Relaxed surfaces of Mo3Ti3B4 (Amm2)

Miller indices refer to the conventional cell with roughly a = 3.2 Å, b = 8.4 Å, c = 8.4 Å. A slab's termination, or an adsorbate's site, needn't be the most stable one. Unless it was free, the lattice is the bulk crystal's, which may come from another functional.

A (122) slab (20 B, 15 Mo and 15 Ti atoms), relaxed in r2SCAN with the first 14 atoms held:
50
Lattice="5.9982 0 0 0.0792 8.7097 0 0 0 24.3305" pbc="T T F"
B 2.555 1.652 10.453
B 4.314 6.003 10.457
B 5.537 0.468 11.699
B 1.292 4.823 11.699
Ti 0.825 2.492 11.86
Mo 6.024 6.851 11.856
Mo 1.888 0.028 12.163
Mo 4.922 4.38 12.166
Ti 3.816 1.917 12.467
Ti 3.02 6.274 12.464
B 2.555 3.942 12.627
B 4.314 8.292 12.631
B 5.537 2.758 13.874
B 1.292 7.113 13.874
B 5.636 4.526 7.433
B 1.224 0.223 7.467
Ti 0.802 6.589 7.6
Mo 0.104 2.205 7.696
Mo 1.917 4.099 7.758
Mo 5.01 8.501 7.759
B 4.3 3.677 8.14
Ti 2.955 1.646 8.169
Ti 3.947 5.998 8.176
B 2.614 8.038 8.172
B 1.298 2.549 9.537
B 5.608 6.896 9.523
Ti 0.836 0.175 9.744
Mo 6.021 4.559 9.742
Mo 4.925 2.072 9.955
Mo 1.961 6.421 9.955
Ti 3.028 3.987 10.267
Ti 3.889 8.333 10.268
Mo 5.949 0.436 14.037
Ti 0.819 4.787 14.056
Mo 1.897 2.338 14.357
Mo 4.928 6.694 14.373
Ti 3.808 4.228 14.59
Ti 3.016 8.585 14.596
B 4.235 1.856 14.795
B 2.549 6.221 14.804
Mo 5.881 2.761 16.083
B 5.539 5.069 16.148
B 1.215 0.748 16.154
Ti 0.882 7.128 16.151
Mo 4.819 0.312 16.575
Mo 1.927 4.631 16.566
Ti 3.029 2.186 16.723
Ti 3.742 6.519 16.733
B 4.223 4.187 16.862
B 2.627 8.581 16.853

A (131) slab (24 B, 18 Mo and 18 Ti atoms), relaxed in r2SCAN with the first 20 atoms held:
60
Lattice="6.7786 0 0 3.0121 8.1726 0 0 0 26.3504" pbc="T T F"
B 2.187 5.575 11.456
Ti 9.331 7.923 11.451
B 4.821 3.376 11.602
Ti 7.085 4.104 11.735
Mo 6.889 6.791 11.819
Ti 3.672 1.311 11.906
B 5.938 2.037 12.039
Mo 4.436 5.667 12.189
B 4.811 8.004 12.188
Mo 2.726 3.653 12.849
Ti 1.011 1.649 13.502
B 3.658 7.473 13.506
B 6.292 5.274 13.653
Ti 8.556 6.002 13.785
Mo 5.348 0.517 13.87
Ti 5.143 3.209 13.957
B 7.409 3.935 14.09
B 3.27 1.729 14.238
Mo 5.907 7.565 14.239
Mo 4.197 5.551 14.899
Ti 6.495 4.096 7.435
B 5.939 1.825 7.481
Ti 4.057 0.317 7.719
Mo 3.956 2.968 7.687
B 4.874 7.713 7.656
Ti 3.678 5.667 7.885
B 5.892 6.409 7.953
B 1.884 4.083 8.125
Mo 1.496 1.793 8.177
Mo 9.583 8.06 8.65
Ti 7.873 6.026 9.326
B 7.498 3.664 9.42
B 3.357 1.487 9.561
Ti 5.602 2.206 9.731
Mo 5.41 4.872 9.728
Ti 5.211 7.553 9.921
B 4.466 0.128 9.965
B 3.327 6.095 10.133
Mo 2.965 3.755 10.155
Mo 1.248 1.738 10.786
Ti 2.497 3.562 15.547
B 2.134 1.191 15.562
B 7.748 7.187 15.716
Ti 3.236 7.914 15.794
Mo 6.833 2.441 15.935
Ti 6.623 5.134 15.953
B 8.887 5.824 16.157
Mo 4.355 1.284 16.324
B 4.743 3.666 16.271
Mo 5.678 7.475 17.112
Ti 3.983 5.481 17.617
B 3.597 3.127 17.668
Ti 1.709 1.689 17.781
B 6.23 0.898 17.872
Mo 8.304 4.332 18.034
Ti 8.155 6.969 17.989
Mo 5.846 3.257 18.139
B 3.581 7.784 18.078
B 6.293 5.495 18.225
Mo 4.191 1.333 18.865

A (113) slab (24 B, 18 Mo and 18 Ti atoms), relaxed in r2SCAN with the first 20 atoms held:
60
Lattice="6.7786 0 0 -2.872 8.2229 0 0 0 26.2749" pbc="T T F"
Mo 3.37 8.083 11.426
B 5.362 3.705 12.077
Ti -1.741 6.066 12.075
B 2.693 1.49 12.229
Ti 0.435 2.219 12.361
Mo 0.678 4.923 12.446
Mo 0.917 7.635 12.522
B 1.541 0.137 12.666
Ti 3.095 3.787 12.811
B 2.773 6.147 12.811
Mo 4.771 1.772 13.464
B 3.891 5.616 14.115
Ti 3.567 7.978 14.113
B 1.222 3.401 14.267
Ti -1.036 4.13 14.399
Mo -0.793 6.835 14.485
Mo 2.318 1.324 14.56
B 0.069 2.048 14.704
Ti 1.624 5.698 14.849
B 1.302 8.059 14.849
Mo -0.547 4.135 7.498
Ti 1.211 2.184 8.097
B -1.206 8.085 8.113
B 2.743 5.813 8.249
Mo 3.604 1.1 8.307
B 1.61 4.51 8.442
Ti 0.568 6.622 8.357
Mo 3.87 3.769 8.619
B 5.737 2.322 8.702
Ti 3.174 8.142 8.727
Mo -1.937 6.153 9.23
B 0.067 1.759 10.043
Ti -0.253 4.151 10.005
B 1.309 7.816 10.172
Ti 1.917 0.297 10.362
Mo 2.161 2.99 10.389
Mo 2.37 5.722 10.542
B 0.139 6.439 10.615
Ti 4.587 1.865 10.776
B 4.258 4.256 10.771
Mo 3.294 3.702 15.509
Ti 4.97 1.677 16.139
B 2.405 7.537 16.166
B -0.246 5.321 16.298
Ti 4.244 6.056 16.371
Mo 0.844 3.252 16.541
Mo 0.605 0.562 16.568
B 5.363 3.945 16.734
B 2.704 1.781 16.889
Ti 0.148 7.607 16.964
Mo 1.85 5.593 17.651
B 3.861 1.351 18.163
Ti 3.483 3.68 18.176
B -1.804 7.221 18.325
Mo -0.711 5.123 18.448
Ti 2.759 7.972 18.396
Mo 5.898 2.457 18.591
B 3.927 5.953 18.674
Ti 1.629 1.406 18.84
B 1.095 3.672 18.814

A (011) slab (12 B, 9 Mo and 9 Ti atoms), relaxed in r2SCAN with the first 14 atoms held:
30
Lattice="3.1578 0 0 0 5.9982 0 0 0 31.8567" pbc="T T F"
B 1.579 3.522 12.069
Ti 0 5.253 12.511
Ti 0 2.261 13.348
B 1.579 0.54 13.789
Mo 1.579 4.19 14.428
B 1.579 1.843 15.074
Mo 0 0.133 15.504
Ti 0 3.137 16.343
B 1.579 4.865 16.787
Mo 1.579 1.234 17.431
B 1.579 3.602 18.067
Ti 0 5.332 18.509
Ti 0 2.34 19.345
B 1.579 0.619 19.786
Ti 0 2.055 7.475
B 1.579 0.532 7.966
Mo 1.579 4.174 8.347
B 1.579 1.846 9.126
Mo 0 0.058 9.552
Ti 0 3.089 10.344
B 1.579 4.769 10.764
Mo 1.579 1.169 11.438
Mo 1.579 4.28 20.413
B 1.579 1.903 21.097
Mo 0 0.232 21.495
Ti 0 3.201 22.293
B 1.579 5.011 22.726
Mo 1.579 1.398 23.507
B 1.579 3.727 23.894
Ti 0 5.28 24.345

A (111) slab (16 B, 12 Mo and 12 Ti atoms), relaxed in r2SCAN with the first 16 atoms held:
40
Lattice="5.9982 0 0 0.0792 6.7782 0 0 0 25.6736" pbc="T T F"
B 1.292 1.048 10.739
Mo 4.922 0.479 11.039
B 2.634 6.694 11.335
Mo 6.024 2.919 11.539
Ti 3.02 2.177 11.929
B 5.617 5.173 12.136
Mo 1.967 4.607 12.434
B 4.314 4.035 12.735
Ti 0.825 0.26 12.938
Ti 3.896 6.299 13.328
B 1.292 2.52 13.533
Mo 4.922 1.95 13.833
B 2.555 1.387 14.13
Mo 6.024 4.39 14.333
Ti 3.02 3.648 14.723
B 5.617 6.644 14.93
Ti 0.801 4.202 7.496
Ti 3.92 3.381 7.867
B 1.293 6.322 8.076
Mo 5.016 5.782 8.186
B 2.604 5.242 8.453
Mo 0.089 1.381 8.842
Ti 2.978 0.658 9.141
B 5.605 3.69 9.344
Mo 1.964 3.135 9.59
B 4.313 2.53 9.91
Ti 0.906 5.534 10.211
Ti 3.894 4.831 10.541
Mo 1.973 6.092 15.26
B 4.312 5.481 15.532
Ti 0.83 1.753 15.743
Ti 3.809 1.042 16.042
B 1.274 4.039 16.373
Mo 4.918 3.322 16.841
B 2.563 2.943 16.885
Mo 5.914 5.904 17.022
Ti 3.06 5.202 17.441
B 5.616 1.178 17.733
Mo 2.058 1.116 17.941
B 4.215 0.236 18.12

A (102) slab (20 B, 15 Mo and 15 Ti atoms), relaxed in r2SCAN with the first 20 atoms held:
50
Lattice="6.7786 0 0 1.401 6.6323 0 0 0 26.9841" pbc="T T F"
B 5.645 4.577 11.512
Mo 3.789 3.073 11.694
B 2.693 1.006 12.054
B 1.541 2.427 12.054
Ti 0.435 0.353 12.404
B 6.763 5.483 12.59
Mo 4.771 1.117 13.316
Ti 6.439 3.235 13.313
Mo 2.079 4.437 13.316
Ti 4.496 5.631 13.313
B 4.174 3.385 14.039
Mo 2.318 1.88 14.221
B 6.848 1.235 14.58
B 2.623 6.445 14.58
Ti 7.143 5.792 14.931
B 5.292 4.291 15.117
Ti 4.967 2.043 15.84
Mo 7.387 3.245 15.843
Ti 3.025 4.438 15.84
Mo 4.701 6.557 15.843
Ti 3.296 2.673 7.469
B 1.595 1.293 7.641
Mo 3.637 0.177 8.197
Mo 0.924 3.522 8.197
Ti 6.105 1.374 8.324
Ti 2.606 5.689 8.324
B 7.112 5.766 8.987
Mo 5.303 4.3 9.25
B 4.176 2.193 9.484
B 3.009 3.633 9.484
Ti 1.919 1.556 9.921
B 0.061 0.05 10.067
Ti 4.58 0.193 10.786
Mo 6.248 2.318 10.766
Ti 1.136 4.442 10.786
Mo 3.56 5.634 10.766
B 2.702 2.191 16.581
Mo 0.845 0.685 16.701
B 5.377 0.058 17.101
B 1.168 5.249 17.101
Ti 5.633 4.567 17.357
B 3.795 3.077 17.656
Ti 3.518 0.807 18.36
Ti 1.517 3.276 18.36
Mo 5.94 2.16 18.506
Mo 3.341 5.366 18.506
B 1.099 0.892 18.929
Mo 7.477 6.062 19.099
B 6.492 4.16 19.467
B 5.412 5.492 19.467

A (120) slab (40 B, 30 Mo and 30 Ti atoms), relaxed in r2SCAN:
100
Lattice="8.4266 0 0 0 10.6204 0 0 0 27.3939" pbc="T T F"
B 3.512 0.977 7.538
B 1.862 1.083 7.578
Ti 2.717 3.134 7.815
Ti 6.959 8.51 7.816
B 2.767 5.472 8.019
B 6.98 0.119 8.057
Mo 4.886 4.585 8.546
Mo 0.697 9.85 8.499
Mo 4.813 9.862 8.483
Ti 5.422 1.838 8.614
Mo 0.621 4.543 8.558
Mo 0.081 1.826 8.691
Ti 1.291 7.148 8.674
Mo 4.188 7.117 8.77
B 6.964 3.516 9.26
B 2.754 8.804 9.368
Ti 2.747 0.596 9.63
Ti 6.961 5.901 9.573
B 6.037 8.119 9.844
B 7.867 8.115 9.825
B 1.829 2.841 9.903
B 3.656 2.835 9.873
Ti 2.726 4.971 10.291
Ti 6.936 10.283 10.294
B 6.934 2.077 10.419
B 2.731 7.369 10.474
Mo 0.624 1.093 11.135
Mo 4.845 1.099 11.136
Mo 0.022 3.76 11.144
Ti 5.44 3.76 11.138
Mo 0.627 6.41 11.139
Mo 4.85 6.402 11.142
Ti 1.221 9.063 11.167
Mo 4.236 9.066 11.18
B 2.745 0.114 11.912
B 6.961 5.422 11.884
Ti 2.739 2.519 12.075
Ti 6.953 7.829 12.064
B 1.833 4.688 12.444
B 3.643 4.683 12.443
B 6.047 9.998 12.431
B 7.855 9.994 12.422
Ti 6.946 1.561 12.771
Ti 2.734 6.858 12.799
B 6.954 3.953 12.964
B 2.745 9.258 12.979
Ti 1.225 0.322 13.702
Mo 4.249 0.324 13.702
Mo 0.634 2.976 13.693
Mo 4.847 2.981 13.701
Mo 0.036 5.633 13.692
Ti 5.438 5.634 13.692
Mo 0.637 8.292 13.699
Mo 4.85 8.285 13.695
B 2.741 2.004 14.43
B 6.958 7.319 14.414
Ti 2.732 4.396 14.623
Ti 6.947 9.719 14.595
B 6.046 1.269 14.95
B 7.856 1.274 14.951
B 1.834 6.579 14.963
B 3.642 6.583 14.972
Ti 6.952 3.438 15.319
Ti 2.74 8.748 15.33
B 2.748 0.535 15.51
B 6.959 5.843 15.482
Mo 4.235 2.197 16.25
Mo 0.023 7.511 16.214
Ti 5.434 7.514 16.226
Ti 1.227 2.197 16.256
Mo 0.631 4.857 16.258
Mo 4.837 4.864 16.259
Mo 0.637 10.175 16.252
Mo 4.84 10.167 16.255
B 6.944 9.208 16.92
B 2.721 3.88 16.975
Ti 6.939 0.985 17.103
Ti 2.722 6.294 17.1
B 6.042 3.116 17.491
B 7.869 3.122 17.521
B 1.824 8.458 17.55
B 3.654 8.462 17.569
Ti 2.748 0.056 17.821
Ti 6.96 5.361 17.764
B 6.967 7.773 18.026
B 2.751 2.441 18.133
Mo 8.402 9.46 18.624
Mo 4.294 4.131 18.703
Ti 5.504 9.43 18.72
Mo 0.673 1.372 18.848
Mo 4.834 1.414 18.836
Ti 1.209 4.119 18.78
Mo 0.6 6.715 18.911
Mo 4.91 6.727 18.895
B 2.767 5.838 19.337
B 6.981 0.485 19.375
Ti 6.93 2.823 19.579
Ti 2.745 8.067 19.578
B 6.075 4.873 19.816
B 7.726 4.98 19.856
